CsRbCd2Bi2 (P4mm)

This crystal was built from CsMgBi (P4/nmm; itself a constructed crystal) by replacing 50% of the Cs by Rb in an ordered pattern, then replacing Mg by Cd.

How was it computed?
Our DFT code relaxed the cell in r2SCAN, with our DFT code's soft PAW datasets, plane waves to 500 eV, Gaussian smearing of 0.1 eV. A copy was also relaxed with PBEsol (our DFT code) and the machine-learned potential MACE-MPA-0.

Computing times, on virtual CPUs of a shared AMD EPYC server
Method | k-points | One run
r2SCAN (our DFT code) | 8×8×5 | 1.7 min on 1 CPU
PBEsol (our DFT code) | 8×8×5 | 57 s on 1 CPU
r2SCAN+SOC (our DFT code) | 8×8×5 | 96 s on 2 CPUs
r2SCAN-L (VASP) | 8×8×5 | not given
HSE06 (our DFT code) | 8×8×5 | 83 s on 8 CPUs
HISS+SOC (our DFT code) | 8×8×5 | 4.2 min on 16 CPUs
MACE-MPA-0 | n/a | under 1 s on 1 CPU
One run is the wall time to compute the 6-atom cell from scratch, at fixed geometry with those k-points, plus any analysis of its bands, orbitals and charges, which differs between methods.

The density of states is a broadened average over interpolated bands, and can be 20% or more from the value at the Fermi level itself.

Where are the atoms?
data_CsRbCd2Bi2
_symmetry_space_group_name_H-M 'P4mm'
_symmetry_Int_Tables_number 99
_cell_length_a 5.052
_cell_length_b 5.052
_cell_length_c 8.964
_cell_angle_alpha 90
_cell_angle_beta 90
_cell_angle_gamma 90
loop_
_atom_site_label
_atom_site_fract_x
_atom_site_fract_y
_atom_site_fract_z
Cd1 0 0.5 0.003
Rb1 0.5 0.5 0.3289
Cs1 0 0 0.6564
Bi1 0.5 0.5 0.8108
Bi2 0 0 0.198

What does the calculation predict?
Property | Method and value
Formation energy (eV/atom) | r2SCAN gives −0.435, PBEsol gives −0.331, MACE-MPA-0 gives −0.343
Volume per atom (Å³) | r2SCAN gives 38.13, PBEsol gives 36.52, MACE-MPA-0 gives 39.45
Bulk modulus (GPa) | PBEsol gives 18, MACE-MPA-0 gives 15
Density of states at E_F (states/eV per atom) | r2SCAN gives 0.09, PBEsol gives 0.13
Shear modulus (GPa) | PBEsol gives 9, MACE-MPA-0 gives 7
Debye temperature from elasticity (K) | PBEsol gives 118, MACE-MPA-0 gives 108
Highest phonon at Γ (cm⁻¹) | r2SCAN gives 123, PBEsol gives 123, MACE-MPA-0 gives 100

It has no band gap in r2SCAN, and the states at the Fermi level are mainly Bi p. It has none in HSE06 either.

What is known of its stability?
At 0 K, r2SCAN finds no imaginary vibration at the zone centre.